Relaxed point defects in Hf5Al3N (P63/mcm)

Each is one defect in a periodic cell, named by the atoms that it adds and removes. Nearby atoms may have rearranged, and its site needn't be the most stable one. Unless it was free, the lattice is the bulk crystal's, which may come from another functional.

One interstitial N atom (Al24Hf40N9), relaxed in r2SCAN with the lattice free:
73
Lattice="-8.0238 -0.0225 -5.6683 16.0746 -0.0032 -0.0385 0.0028 -13.9183 -0.0597" pbc="T T T"
Hf -7.837 -9.211 -5.704
N 4.047 -7.021 -5.718
N -4.025 -6.942 -5.661
Hf 7.958 -4.774 -5.709
Hf -0.077 -4.704 -5.693
Hf 4.172 -2.275 -5.693
Al 5.712 -9.916 -4.977
Al 1.65 -2.837 -4.453
Al 9.682 -2.842 -4.488
Hf 7.17 -12.411 -4.359
Al -2.357 -9.798 -4.404
Hf 3.227 -8.583 -4.294
Hf -4.908 -8.534 -4.299
Hf 5.822 -7.099 -4.304
Hf -2.19 -6.961 -4.268
Hf 3.13 -5.4 -4.255
Hf -0.882 -1.59 -4.292
Hf 7.147 -1.606 -4.31
Hf 1.834 -0.029 -4.317
Hf 9.884 -0.021 -4.307
Al -3.219 -13.93 -4.244
Al 4.788 -13.921 -4.2
Hf -0.852 -12.372 -4.238
Al 9.666 -11.102 -4.202
Al 0.807 -6.98 -4.241
Hf -4.937 -5.404 -4.223
Al 5.668 -4.195 -4.209
Al -2.377 -4.149 -4.193
Al 1.702 -11.105 -4.15
Al 8.767 -7.026 -4.105
N 5.277 -9.155 -3.319
Hf 4.402 -11.295 -2.957
Hf -3.901 -11.581 -2.892
Hf 7.57 -9.461 -2.948
Hf -0.043 -9.31 -2.877
N 12.059 -6.95 -2.896
Hf 0.144 -4.606 -2.855
Hf 8.17 -4.561 -2.87
Hf 3.907 -2.443 -2.862
Hf 11.95 -2.403 -2.893
N 8.046 -0.013 -2.867
N 3.981 -6.88 -2.834
N 0.025 -0.026 -2.845
Al 3.314 -13.868 -1.699
Al 10.357 -9.795 -1.707
Hf 12.946 -8.554 -1.612
Al 11.291 -0.04 -1.556
Hf 6.241 -13.917 -1.48
Hf 8.945 -12.36 -1.483
Al 2.394 -9.802 -1.526
Al -0.771 -6.969 -1.533
Al 7.322 -6.945 -1.508
Al -1.602 -2.836 -1.511
Al 6.414 -2.817 -1.528
Hf 0.937 -1.564 -1.477
Hf 8.947 -1.586 -1.502
Hf 0.924 -12.362 -1.445
Al -1.594 -11.137 -1.418
Hf 4.929 -8.504 -1.354
Hf 2.208 -6.971 -1.444
Hf 10.263 -6.956 -1.422
Hf 4.942 -5.396 -1.438
Hf 12.967 -5.405 -1.448
Hf -1.803 -0.025 -1.41
Al 10.451 -4.14 -1.282
Al 2.395 -4.134 -1.242
Al 6.423 -11.137 -1.054
Hf 3.873 -11.669 -0.076
Hf 11.861 -11.718 -0.118
Hf 8.182 -9.232 -0.079
Hf 4.134 -2.207 -0.034
N 0.023 -0.015 -0.012
N 8.054 -0.011 -0.02
